Relaxed structures from a DFT study of these cases:
- a 2-atom Ru cluster on bare TiN(100)
- a single Ru adatom on bare TiN(100)
- a 3-atom Ru cluster on bare TiN(100)
- a 4-atom Ru cluster on bare TiN(100)
- a 5-atom Ru cluster on bare TiN(100)
- a 6-atom Ru cluster on bare TiN(100)

They can include metastable forms and reference structures, such as a clean host or a free molecule. Learned potentials proposed many of the starting structures, and made any amorphous part.

A slab (N52Ru5Ti52, net moment 0.8 μB), relaxed in RPBE with the first 52 atoms held:
109
Lattice="10.77 0 0 0 10.77 0 0 0 24.9" pbc="T T F"
N 0 0 2
Ti 2.071 0.414 2
N 4.142 0.828 2
Ti 6.214 1.243 2
N 8.285 1.657 2
Ti 10.356 2.071 2
N 1.657 2.485 2
Ti 3.728 2.9 2
N 5.799 3.314 2
Ti 7.87 3.728 2
N 9.942 4.142 2
Ti 1.243 4.556 2
N 3.314 4.971 2
Ti 5.385 5.385 2
N 7.456 5.799 2
Ti 9.527 6.214 2
N 0.828 6.628 2
Ti 2.9 7.042 2
N 4.971 7.456 2
Ti 7.042 7.87 2
N 9.113 8.285 2
Ti 0.414 8.699 2
N 2.485 9.113 2
Ti 4.556 9.527 2
N 6.628 9.942 2
Ti 8.699 10.356 2
Ti 0 0 4.112
N 2.071 0.414 4.112
Ti 4.142 0.828 4.112
N 6.214 1.243 4.112
Ti 8.285 1.657 4.112
N 10.356 2.071 4.112
Ti 1.657 2.485 4.112
N 3.728 2.9 4.112
Ti 5.799 3.314 4.112
N 7.87 3.728 4.112
Ti 9.942 4.142 4.112
N 1.243 4.556 4.112
Ti 3.314 4.971 4.112
N 5.385 5.385 4.112
Ti 7.456 5.799 4.112
N 9.527 6.214 4.112
Ti 0.828 6.628 4.112
N 2.9 7.042 4.112
Ti 4.971 7.456 4.112
N 7.042 7.87 4.112
Ti 9.113 8.285 4.112
N 0.414 8.699 4.112
Ti 2.485 9.113 4.112
N 4.556 9.527 4.112
Ti 6.628 9.942 4.112
N 8.699 10.356 4.112
Ti 2.066 0.411 6.25
Ti 5.382 5.39 6.25
Ti 7.045 7.865 6.25
N 10.769 0.004 6.311
N 4.142 0.829 6.276
Ti 6.213 1.243 6.268
N 8.285 1.656 6.276
Ti 10.361 2.075 6.25
N 1.658 2.481 6.311
Ti 3.722 2.901 6.259
N 5.8 3.314 6.276
Ti 7.872 3.734 6.259
N 9.937 4.137 6.317
Ti 1.243 4.556 6.308
N 3.319 4.967 6.317
N 7.452 5.798 6.311
Ti 9.527 6.213 6.307
N 0.828 6.628 6.269
Ti 2.9 7.042 6.308
N 4.975 7.457 6.311
N 9.107 8.289 6.317
Ti 0.414 8.7 6.308
N 2.49 9.118 6.317
Ti 4.555 9.521 6.259
N 6.627 9.941 6.276
Ti 8.705 10.354 6.26
Ti 4.154 0.838 8.299
Ti 8.273 1.647 8.299
Ti 5.809 3.302 8.299
N 1.252 4.514 8.309
N 9.485 6.205 8.309
N 2.942 7.051 8.309
N 0.406 8.741 8.309
Ti 6.618 9.953 8.299
Ti 10.764 0.018 8.395
Ti 1.663 2.468 8.395
Ti 7.438 5.793 8.395
Ti 0.829 6.628 8.415
Ti 4.988 7.463 8.396
N 2.087 0.427 8.467
N 6.213 1.243 8.472
N 10.341 2.059 8.467
N 3.751 2.892 8.461
N 7.863 3.706 8.461
Ti 9.904 4.091 8.451
Ti 3.366 4.934 8.451
N 5.398 5.37 8.467
N 7.029 7.886 8.467
Ti 9.061 8.321 8.451
Ti 2.522 9.165 8.451
N 4.564 9.55 8.461
N 8.677 10.363 8.462
Ru 1.191 4.849 10.299
Ru 9.819 6.266 10.299
Ru 2.609 6.991 10.298
Ru 0.467 8.408 10.298
Ru 0.829 6.63 12.04

A slab (N52Ru5Ti52, net moment 0.5 μB), relaxed in PBEsol with the first 52 atoms held:
109
Lattice="10.77 0 0 0 10.77 0 0 0 24.9" pbc="T T F"
N 0 0 2
Ti 2.071 0.414 2
N 4.142 0.828 2
Ti 6.214 1.243 2
N 8.285 1.657 2
Ti 10.356 2.071 2
N 1.657 2.485 2
Ti 3.728 2.9 2
N 5.799 3.314 2
Ti 7.87 3.728 2
N 9.942 4.142 2
Ti 1.243 4.556 2
N 3.314 4.971 2
Ti 5.385 5.385 2
N 7.456 5.799 2
Ti 9.527 6.214 2
N 0.828 6.628 2
Ti 2.9 7.042 2
N 4.971 7.456 2
Ti 7.042 7.87 2
N 9.113 8.285 2
Ti 0.414 8.699 2
N 2.485 9.113 2
Ti 4.556 9.527 2
N 6.628 9.942 2
Ti 8.699 10.356 2
Ti 0 0 4.112
N 2.071 0.414 4.112
Ti 4.142 0.828 4.112
N 6.214 1.243 4.112
Ti 8.285 1.657 4.112
N 10.356 2.071 4.112
Ti 1.657 2.485 4.112
N 3.728 2.9 4.112
Ti 5.799 3.314 4.112
N 7.87 3.728 4.112
Ti 9.942 4.142 4.112
N 1.243 4.556 4.112
Ti 3.314 4.971 4.112
N 5.385 5.385 4.112
Ti 7.456 5.799 4.112
N 9.527 6.214 4.112
Ti 0.828 6.628 4.112
N 2.9 7.042 4.112
Ti 4.971 7.456 4.112
N 7.042 7.87 4.112
Ti 9.113 8.285 4.112
N 0.414 8.699 4.112
Ti 2.485 9.113 4.112
N 4.556 9.527 4.112
Ti 6.628 9.942 4.112
N 8.699 10.356 4.112
N 10.769 0.005 6.249
Ti 2.065 0.412 6.189
N 4.142 0.828 6.219
Ti 6.213 1.243 6.2
N 8.285 1.657 6.219
Ti 10.362 2.074 6.189
N 1.658 2.48 6.249
Ti 3.721 2.9 6.196
N 5.799 3.314 6.219
Ti 7.871 3.735 6.197
Ti 1.243 4.553 6.246
Ti 5.383 5.391 6.189
N 7.451 5.798 6.249
Ti 9.523 6.213 6.246
N 0.828 6.628 6.205
Ti 2.904 7.042 6.246
N 4.976 7.458 6.249
Ti 7.044 7.864 6.189
Ti 0.414 8.703 6.246
Ti 4.556 9.52 6.196
N 6.628 9.942 6.219
Ti 8.706 10.355 6.197
N 9.936 4.136 6.254
N 3.321 4.965 6.254
N 9.106 8.29 6.254
N 2.491 9.12 6.254
Ti 4.153 0.838 8.197
Ti 8.274 1.647 8.197
Ti 5.809 3.303 8.197
N 1.252 4.511 8.209
N 9.482 6.204 8.209
N 2.946 7.051 8.209
N 0.405 8.745 8.209
Ti 6.618 9.952 8.197
Ti 10.764 0.018 8.28
N 2.088 0.427 8.348
N 6.213 1.243 8.35
N 10.339 2.058 8.348
Ti 1.663 2.467 8.28
N 3.752 2.893 8.343
N 7.864 3.705 8.343
Ti 9.903 4.088 8.324
Ti 3.369 4.932 8.324
N 5.398 5.368 8.348
Ti 7.438 5.794 8.28
Ti 0.829 6.628 8.281
Ti 4.989 7.462 8.28
N 7.029 7.887 8.348
Ti 9.059 8.323 8.324
Ti 2.524 9.168 8.324
N 4.563 9.551 8.343
N 8.675 10.363 8.343
Ru 1.187 4.872 10.141
Ru 9.844 6.271 10.142
Ru 2.584 6.985 10.141
Ru 0.472 8.383 10.142
Ru 0.829 6.628 11.836

A slab (N52Ru6Ti52), relaxed in r2SCAN+rVV10 with the first 52 atoms held:
110
Lattice="10.77 0 0 0 10.77 0 0 0 24.9" pbc="T T F"
N 0 0 2
Ti 2.071 0.414 2
N 4.142 0.828 2
Ti 6.214 1.243 2
N 8.285 1.657 2
Ti 10.356 2.071 2
N 1.657 2.485 2
Ti 3.728 2.9 2
N 5.799 3.314 2
Ti 7.87 3.728 2
N 9.942 4.142 2
Ti 1.243 4.556 2
N 3.314 4.971 2
Ti 5.385 5.385 2
N 7.456 5.799 2
Ti 9.527 6.214 2
N 0.828 6.628 2
Ti 2.9 7.042 2
N 4.971 7.456 2
Ti 7.042 7.87 2
N 9.113 8.285 2
Ti 0.414 8.699 2
N 2.485 9.113 2
Ti 4.556 9.527 2
N 6.628 9.942 2
Ti 8.699 10.356 2
Ti 0 0 4.112
N 2.071 0.414 4.112
Ti 4.142 0.828 4.112
N 6.214 1.243 4.112
Ti 8.285 1.657 4.112
N 10.356 2.071 4.112
Ti 1.657 2.485 4.112
N 3.728 2.9 4.112
Ti 5.799 3.314 4.112
N 7.87 3.728 4.112
Ti 9.942 4.142 4.112
N 1.243 4.556 4.112
Ti 3.314 4.971 4.112
N 5.385 5.385 4.112
Ti 7.456 5.799 4.112
N 9.527 6.214 4.112
Ti 0.828 6.628 4.112
N 2.9 7.042 4.112
Ti 4.971 7.456 4.112
N 7.042 7.87 4.112
Ti 9.113 8.285 4.112
N 0.414 8.699 4.112
Ti 2.485 9.113 4.112
N 4.556 9.527 4.112
Ti 6.628 9.942 4.112
N 8.699 10.356 4.112
Ti 2.075 0.414 6.21
Ti 6.212 1.243 6.247
N 8.28 1.647 6.223
Ti 10.366 2.063 6.191
Ti 3.728 2.9 6.223
Ti 7.86 3.736 6.191
N 9.946 4.152 6.223
Ti 1.244 4.557 6.247
Ti 5.381 5.385 6.21
Ti 2.893 7.038 6.22
N 4.969 7.458 6.238
Ti 7.053 7.874 6.222
Ti 0.403 8.695 6.222
N 2.487 9.112 6.238
Ti 4.563 9.532 6.22
N 4.144 0.826 6.256
N 1.666 2.485 6.255
N 5.79 3.314 6.255
N 3.312 4.973 6.256
N 7.452 5.808 6.257
Ti 9.527 6.223 6.254
N 0.831 6.632 6.267
N 9.113 8.285 6.275
N 6.625 9.937 6.267
Ti 8.7 10.346 6.254
N 0.004 10.761 6.257
N 10.379 2.056 8.229
N 7.847 3.743 8.229
Ti 4.947 7.446 8.24
Ti 2.509 9.123 8.24
Ti 4.125 0.825 8.281
N 6.185 1.23 8.323
Ti 8.28 1.649 8.292
Ti 1.719 2.445 8.311
Ti 5.737 3.354 8.311
Ti 9.946 4.15 8.292
N 1.271 4.569 8.323
Ti 3.331 4.974 8.281
Ti 7.385 5.844 8.311
N 9.527 6.243 8.325
Ti 0.886 6.705 8.302
Ti 9.113 8.285 8.347
Ti 6.57 9.865 8.302
N 8.699 10.326 8.325
Ti 0.071 10.726 8.311
N 2.085 0.404 8.394
N 3.728 2.9 8.387
N 5.371 5.395 8.394
N 2.903 7.052 8.389
N 7.019 7.871 8.394
N 0.437 8.698 8.394
N 4.553 9.517 8.389
Ru 8.748 0.131 10.231
Ru 6.707 1.494 10.233
Ru 10.117 2.231 10.182
Ru 8.11 3.569 10.182
Ru 0.75 4.306 10.233
Ru 9.479 5.669 10.231

A slab (N52Ru6Ti52, net moment 3 μB), relaxed in r2SCAN+rVV10 with the first 52 atoms held:
110
Lattice="10.77 0 0 0 10.77 0 0 0 24.9" pbc="T T F"
N 0 0 2
Ti 2.071 0.414 2
N 4.142 0.828 2
Ti 6.214 1.243 2
N 8.285 1.657 2
Ti 10.356 2.071 2
N 1.657 2.485 2
Ti 3.728 2.9 2
N 5.799 3.314 2
Ti 7.87 3.728 2
N 9.942 4.142 2
Ti 1.243 4.556 2
N 3.314 4.971 2
Ti 5.385 5.385 2
N 7.456 5.799 2
Ti 9.527 6.214 2
N 0.828 6.628 2
Ti 2.9 7.042 2
N 4.971 7.456 2
Ti 7.042 7.87 2
N 9.113 8.285 2
Ti 0.414 8.699 2
N 2.485 9.113 2
Ti 4.556 9.527 2
N 6.628 9.942 2
Ti 8.699 10.356 2
Ti 0 0 4.112
N 2.071 0.414 4.112
Ti 4.142 0.828 4.112
N 6.214 1.243 4.112
Ti 8.285 1.657 4.112
N 10.356 2.071 4.112
Ti 1.657 2.485 4.112
N 3.728 2.9 4.112
Ti 5.799 3.314 4.112
N 7.87 3.728 4.112
Ti 9.942 4.142 4.112
N 1.243 4.556 4.112
Ti 3.314 4.971 4.112
N 5.385 5.385 4.112
Ti 7.456 5.799 4.112
N 9.527 6.214 4.112
Ti 0.828 6.628 4.112
N 2.9 7.042 4.112
Ti 4.971 7.456 4.112
N 7.042 7.87 4.112
Ti 9.113 8.285 4.112
N 0.414 8.699 4.112
Ti 2.485 9.113 4.112
N 4.556 9.527 4.112
Ti 6.628 9.942 4.112
N 8.699 10.356 4.112
Ti 6.211 1.23 6.209
N 8.286 1.656 6.239
Ti 10.37 2.075 6.221
Ti 3.715 2.906 6.208
N 5.802 3.313 6.238
Ti 7.877 3.725 6.221
Ti 5.378 5.391 6.198
N 7.456 5.799 6.241
Ti 9.531 6.215 6.207
Ti 2.896 7.032 6.237
Ti 7.036 7.878 6.205
Ti 0.415 8.704 6.245
N 2.484 9.117 6.231
Ti 8.704 10.357 6.204
N 10.765 0.005 6.275
Ti 2.072 0.419 6.258
N 4.147 0.834 6.275
N 1.657 2.489 6.278
N 9.94 4.141 6.252
Ti 1.251 4.563 6.261
N 3.319 4.965 6.274
N 0.821 6.623 6.264
N 4.978 7.454 6.271
N 9.107 8.285 6.263
Ti 4.554 9.523 6.254
N 6.632 9.942 6.265
N 2.062 0.462 8.239
Ti 8.274 1.658 8.234
Ti 5.828 3.317 8.227
Ti 7.461 5.795 8.232
N 2.927 7.034 8.233
N 0.368 8.687 8.241
N 4.598 9.537 8.235
N 3.767 2.897 8.342
Ti 9.892 4.122 8.264
N 1.197 4.522 8.312
N 9.498 6.204 8.346
Ti 9.083 8.283 8.302
Ti 2.487 9.134 8.344
Ti 6.646 9.942 8.309
Ti 10.72 0.027 8.384
Ti 4.188 0.877 8.367
N 6.221 1.258 8.373
N 10.329 2.07 8.371
Ti 1.659 2.483 8.37
N 7.864 3.726 8.395
Ti 3.363 4.944 8.41
N 5.403 5.376 8.371
Ti 0.749 6.61 8.395
Ti 5.025 7.437 8.372
N 7.057 7.856 8.373
N 8.683 10.371 8.373
Ru 2.145 0.095 10.194
Ru 1.64 5.006 10.175
Ru 2.733 7.227 10.231
Ru 0.699 8.771 10.222
Ru 4.242 9.355 10.193
Ru 2.506 9.05 11.899

A slab (N52Ru6Ti52), relaxed in RPBE with the first 52 atoms held:
110
Lattice="10.77 0 0 0 10.77 0 0 0 24.9" pbc="T T F"
N 0 0 2
Ti 2.071 0.414 2
N 4.142 0.828 2
Ti 6.214 1.243 2
N 8.285 1.657 2
Ti 10.356 2.071 2
N 1.657 2.485 2
Ti 3.728 2.9 2
N 5.799 3.314 2
Ti 7.87 3.728 2
N 9.942 4.142 2
Ti 1.243 4.556 2
N 3.314 4.971 2
Ti 5.385 5.385 2
N 7.456 5.799 2
Ti 9.527 6.214 2
N 0.828 6.628 2
Ti 2.9 7.042 2
N 4.971 7.456 2
Ti 7.042 7.87 2
N 9.113 8.285 2
Ti 0.414 8.699 2
N 2.485 9.113 2
Ti 4.556 9.527 2
N 6.628 9.942 2
Ti 8.699 10.356 2
Ti 0 0 4.112
N 2.071 0.414 4.112
Ti 4.142 0.828 4.112
N 6.214 1.243 4.112
Ti 8.285 1.657 4.112
N 10.356 2.071 4.112
Ti 1.657 2.485 4.112
N 3.728 2.9 4.112
Ti 5.799 3.314 4.112
N 7.87 3.728 4.112
Ti 9.942 4.142 4.112
N 1.243 4.556 4.112
Ti 3.314 4.971 4.112
N 5.385 5.385 4.112
Ti 7.456 5.799 4.112
N 9.527 6.214 4.112
Ti 0.828 6.628 4.112
N 2.9 7.042 4.112
Ti 4.971 7.456 4.112
N 7.042 7.87 4.112
Ti 9.113 8.285 4.112
N 0.414 8.699 4.112
Ti 2.485 9.113 4.112
N 4.556 9.527 4.112
Ti 6.628 9.942 4.112
N 8.699 10.356 4.112
Ti 10.364 2.064 6.228
Ti 7.862 3.735 6.228
Ti 2.075 0.415 6.254
N 4.144 0.827 6.292
Ti 6.211 1.244 6.291
N 8.28 1.647 6.269
N 1.665 2.485 6.295
Ti 3.728 2.9 6.271
N 5.792 3.314 6.295
N 9.947 4.153 6.27
Ti 1.245 4.555 6.291
N 3.312 4.972 6.292
Ti 5.381 5.384 6.254
N 7.453 5.807 6.297
Ti 9.525 6.224 6.299
N 0.83 6.63 6.306
Ti 2.894 7.038 6.263
N 4.969 7.458 6.273
Ti 7.052 7.874 6.266
N 9.113 8.285 6.314
Ti 0.404 8.696 6.266
N 2.487 9.112 6.273
Ti 4.562 9.532 6.263
N 6.626 9.939 6.306
Ti 8.701 10.346 6.299
N 0.004 10.762 6.297
Ti 4.123 0.824 8.345
N 10.378 2.055 8.309
N 7.848 3.744 8.309
Ti 3.333 4.975 8.345
Ti 4.947 7.448 8.302
Ti 2.509 9.121 8.303
N 6.185 1.233 8.419
Ti 8.278 1.647 8.371
Ti 1.72 2.445 8.38
Ti 5.736 3.354 8.38
Ti 9.948 4.152 8.371
N 1.271 4.567 8.419
Ti 7.385 5.846 8.381
N 9.526 6.241 8.421
Ti 0.887 6.704 8.366
Ti 9.113 8.285 8.415
Ti 6.569 9.865 8.366
N 8.7 10.328 8.421
Ti 0.072 10.723 8.381
N 2.086 0.401 8.481
N 3.728 2.9 8.478
N 5.37 5.399 8.481
N 2.905 7.052 8.477
N 7.017 7.873 8.48
N 0.439 8.697 8.48
N 4.551 9.517 8.477
Ru 10.136 2.215 10.282
Ru 8.09 3.584 10.282
Ru 8.75 0.108 10.35
Ru 6.683 1.49 10.353
Ru 0.773 4.309 10.353
Ru 9.477 5.691 10.35

A slab (N52Ru6Ti52), relaxed in PBEsol with the first 52 atoms held:
110
Lattice="10.77 0 0 0 10.77 0 0 0 24.9" pbc="T T F"
N 0 0 2
Ti 2.071 0.414 2
N 4.142 0.828 2
Ti 6.214 1.243 2
N 8.285 1.657 2
Ti 10.356 2.071 2
N 1.657 2.485 2
Ti 3.728 2.9 2
N 5.799 3.314 2
Ti 7.87 3.728 2
N 9.942 4.142 2
Ti 1.243 4.556 2
N 3.314 4.971 2
Ti 5.385 5.385 2
N 7.456 5.799 2
Ti 9.527 6.214 2
N 0.828 6.628 2
Ti 2.9 7.042 2
N 4.971 7.456 2
Ti 7.042 7.87 2
N 9.113 8.285 2
Ti 0.414 8.699 2
N 2.485 9.113 2
Ti 4.556 9.527 2
N 6.628 9.942 2
Ti 8.699 10.356 2
Ti 0 0 4.112
N 2.071 0.414 4.112
Ti 4.142 0.828 4.112
N 6.214 1.243 4.112
Ti 8.285 1.657 4.112
N 10.356 2.071 4.112
Ti 1.657 2.485 4.112
N 3.728 2.9 4.112
Ti 5.799 3.314 4.112
N 7.87 3.728 4.112
Ti 9.942 4.142 4.112
N 1.243 4.556 4.112
Ti 3.314 4.971 4.112
N 5.385 5.385 4.112
Ti 7.456 5.799 4.112
N 9.527 6.214 4.112
Ti 0.828 6.628 4.112
N 2.9 7.042 4.112
Ti 4.971 7.456 4.112
N 7.042 7.87 4.112
Ti 9.113 8.285 4.112
N 0.414 8.699 4.112
Ti 2.485 9.113 4.112
N 4.556 9.527 4.112
Ti 6.628 9.942 4.112
N 8.699 10.356 4.112
Ti 2.075 0.415 6.192
N 4.143 0.827 6.236
Ti 6.208 1.244 6.233
N 8.278 1.645 6.197
Ti 10.37 2.06 6.171
N 1.668 2.485 6.235
Ti 3.728 2.9 6.207
N 5.788 3.314 6.235
Ti 7.856 3.739 6.17
N 9.948 4.154 6.197
Ti 1.249 4.555 6.233
N 3.314 4.972 6.236
Ti 5.381 5.384 6.192
N 7.451 5.81 6.237
Ti 9.524 6.227 6.24
N 0.83 6.631 6.247
Ti 2.893 7.036 6.199
N 4.968 7.459 6.217
Ti 7.055 7.875 6.205
Ti 0.401 8.695 6.205
N 2.488 9.111 6.217
Ti 4.563 9.533 6.199
N 6.626 9.938 6.247
Ti 8.702 10.342 6.241
N 0.005 10.759 6.237
N 9.113 8.285 6.255
Ti 4.123 0.826 8.243
Ti 8.281 1.651 8.233
N 10.383 2.052 8.196
N 7.844 3.747 8.196
Ti 9.945 4.148 8.233
Ti 3.333 4.973 8.243
Ti 4.947 7.449 8.202
Ti 2.509 9.12 8.202
N 6.186 1.235 8.309
Ti 1.723 2.444 8.269
Ti 5.733 3.355 8.269
N 1.27 4.564 8.309
Ti 7.382 5.848 8.271
N 9.524 6.241 8.314
Ti 0.887 6.707 8.259
Ti 9.113 8.285 8.302
Ti 6.569 9.863 8.259
N 8.702 10.328 8.314
Ti 0.074 10.721 8.271
N 2.088 0.4 8.36
N 3.728 2.9 8.361
N 5.368 5.399 8.36
N 2.904 7.052 8.356
N 7.014 7.874 8.364
N 0.442 8.695 8.364
N 4.552 9.517 8.356
Ru 10.12 2.227 10.118
Ru 8.107 3.572 10.118
Ru 8.753 0.155 10.182
Ru 6.722 1.508 10.183
Ru 0.734 4.291 10.182
Ru 9.473 5.645 10.182

A slab (N52Ru6Ti52, net moment 1.2 μB), relaxed in RPBE with the first 52 atoms held:
110
Lattice="10.77 0 0 0 10.77 0 0 0 24.9" pbc="T T F"
N 0 0 2
Ti 2.071 0.414 2
N 4.142 0.828 2
Ti 6.214 1.243 2
N 8.285 1.657 2
Ti 10.356 2.071 2
N 1.657 2.485 2
Ti 3.728 2.9 2
N 5.799 3.314 2
Ti 7.87 3.728 2
N 9.942 4.142 2
Ti 1.243 4.556 2
N 3.314 4.971 2
Ti 5.385 5.385 2
N 7.456 5.799 2
Ti 9.527 6.214 2
N 0.828 6.628 2
Ti 2.9 7.042 2
N 4.971 7.456 2
Ti 7.042 7.87 2
N 9.113 8.285 2
Ti 0.414 8.699 2
N 2.485 9.113 2
Ti 4.556 9.527 2
N 6.628 9.942 2
Ti 8.699 10.356 2
Ti 0 0 4.112
N 2.071 0.414 4.112
Ti 4.142 0.828 4.112
N 6.214 1.243 4.112
Ti 8.285 1.657 4.112
N 10.356 2.071 4.112
Ti 1.657 2.485 4.112
N 3.728 2.9 4.112
Ti 5.799 3.314 4.112
N 7.87 3.728 4.112
Ti 9.942 4.142 4.112
N 1.243 4.556 4.112
Ti 3.314 4.971 4.112
N 5.385 5.385 4.112
Ti 7.456 5.799 4.112
N 9.527 6.214 4.112
Ti 0.828 6.628 4.112
N 2.9 7.042 4.112
Ti 4.971 7.456 4.112
N 7.042 7.87 4.112
Ti 9.113 8.285 4.112
N 0.414 8.699 4.112
Ti 2.485 9.113 4.112
N 4.556 9.527 4.112
Ti 6.628 9.942 4.112
N 8.699 10.356 4.112
Ti 3.718 2.907 6.247
Ti 5.381 5.389 6.235
Ti 7.037 7.877 6.242
Ti 8.702 10.356 6.243
N 10.765 0.005 6.316
Ti 2.072 0.421 6.303
N 4.147 0.834 6.315
Ti 6.214 1.233 6.251
N 8.286 1.656 6.273
Ti 10.365 2.076 6.261
N 1.657 2.49 6.317
N 5.802 3.313 6.27
Ti 7.875 3.726 6.266
N 9.941 4.142 6.289
Ti 1.249 4.564 6.303
N 3.319 4.966 6.317
N 7.457 5.8 6.277
Ti 9.53 6.216 6.253
N 0.822 6.623 6.311
Ti 2.895 7.033 6.275
N 4.975 7.453 6.315
N 9.107 8.286 6.304
Ti 0.412 8.702 6.289
N 2.483 9.116 6.274
Ti 4.556 9.522 6.302
N 6.631 9.942 6.305
N 2.066 0.464 8.316
Ti 8.273 1.659 8.297
Ti 5.83 3.317 8.29
Ti 9.887 4.123 8.327
Ti 7.46 5.795 8.296
N 2.92 7.032 8.323
N 0.367 8.689 8.319
N 4.594 9.534 8.318
Ti 10.716 0.034 8.446
Ti 4.192 0.878 8.424
Ti 1.659 2.482 8.437
N 3.769 2.893 8.425
N 1.196 4.525 8.406
N 9.497 6.203 8.435
Ti 5.027 7.436 8.433
Ti 9.085 8.283 8.378
Ti 2.483 9.132 8.406
Ti 6.647 9.941 8.38
N 6.222 1.257 8.462
N 10.328 2.073 8.458
N 7.862 3.727 8.486
Ti 3.369 4.937 8.476
N 5.402 5.376 8.461
Ti 0.758 6.608 8.473
N 7.056 7.855 8.463
N 8.682 10.374 8.462
Ru 2.123 0.093 10.302
Ru 1.666 4.96 10.301
Ru 2.647 7.232 10.349
Ru 0.668 8.795 10.333
Ru 4.245 9.353 10.304
Ru 2.508 9.053 12.052

A slab (N52Ru6Ti52), relaxed in PBEsol with the first 52 atoms held:
110
Lattice="10.77 0 0 0 10.77 0 0 0 24.9" pbc="T T F"
N 0 0 2
Ti 2.071 0.414 2
N 4.142 0.828 2
Ti 6.214 1.243 2
N 8.285 1.657 2
Ti 10.356 2.071 2
N 1.657 2.485 2
Ti 3.728 2.9 2
N 5.799 3.314 2
Ti 7.87 3.728 2
N 9.942 4.142 2
Ti 1.243 4.556 2
N 3.314 4.971 2
Ti 5.385 5.385 2
N 7.456 5.799 2
Ti 9.527 6.214 2
N 0.828 6.628 2
Ti 2.9 7.042 2
N 4.971 7.456 2
Ti 7.042 7.87 2
N 9.113 8.285 2
Ti 0.414 8.699 2
N 2.485 9.113 2
Ti 4.556 9.527 2
N 6.628 9.942 2
Ti 8.699 10.356 2
Ti 0 0 4.112
N 2.071 0.414 4.112
Ti 4.142 0.828 4.112
N 6.214 1.243 4.112
Ti 8.285 1.657 4.112
N 10.356 2.071 4.112
Ti 1.657 2.485 4.112
N 3.728 2.9 4.112
Ti 5.799 3.314 4.112
N 7.87 3.728 4.112
Ti 9.942 4.142 4.112
N 1.243 4.556 4.112
Ti 3.314 4.971 4.112
N 5.385 5.385 4.112
Ti 7.456 5.799 4.112
N 9.527 6.214 4.112
Ti 0.828 6.628 4.112
N 2.9 7.042 4.112
Ti 4.971 7.456 4.112
N 7.042 7.87 4.112
Ti 9.113 8.285 4.112
N 0.414 8.699 4.112
Ti 2.485 9.113 4.112
N 4.556 9.527 4.112
Ti 6.628 9.942 4.112
N 8.699 10.356 4.112
Ti 2.073 0.422 6.244
Ti 6.214 1.231 6.191
N 8.286 1.655 6.218
Ti 10.367 2.076 6.201
Ti 3.716 2.907 6.19
N 5.803 3.311 6.215
Ti 7.876 3.724 6.199
N 9.939 4.142 6.231
Ti 1.248 4.562 6.246
Ti 5.384 5.389 6.179
N 7.457 5.8 6.219
Ti 9.528 6.216 6.191
N 0.82 6.622 6.246
Ti 2.894 7.032 6.22
Ti 7.038 7.879 6.184
N 9.105 8.286 6.243
Ti 0.409 8.702 6.231
N 2.483 9.117 6.206
Ti 4.558 9.523 6.242
N 6.632 9.942 6.245
Ti 8.701 10.355 6.186
N 10.764 0.007 6.253
N 4.149 0.835 6.253
N 1.657 2.49 6.256
N 3.32 4.965 6.254
N 4.978 7.453 6.251
N 2.067 0.468 8.217
Ti 8.273 1.657 8.197
Ti 5.829 3.313 8.19
Ti 9.888 4.122 8.223
Ti 7.462 5.796 8.195
N 2.926 7.038 8.222
N 0.363 8.689 8.212
N 4.594 9.534 8.216
Ti 10.714 0.036 8.322
Ti 4.192 0.88 8.305
N 6.221 1.256 8.344
N 10.326 2.072 8.343
Ti 1.659 2.48 8.315
N 3.772 2.893 8.319
N 1.194 4.522 8.299
Ti 3.379 4.933 8.341
N 5.403 5.376 8.34
N 9.495 6.201 8.322
Ti 0.746 6.61 8.338
Ti 5.034 7.438 8.308
N 7.058 7.854 8.346
Ti 9.085 8.285 8.268
Ti 2.479 9.135 8.271
Ti 6.646 9.939 8.271
N 8.682 10.375 8.344
N 7.863 3.727 8.361
Ru 2.125 0.046 10.141
Ru 1.678 5 10.133
Ru 4.223 9.326 10.142
Ru 2.62 7.222 10.186
Ru 0.684 8.784 10.167
Ru 2.51 9.016 11.838
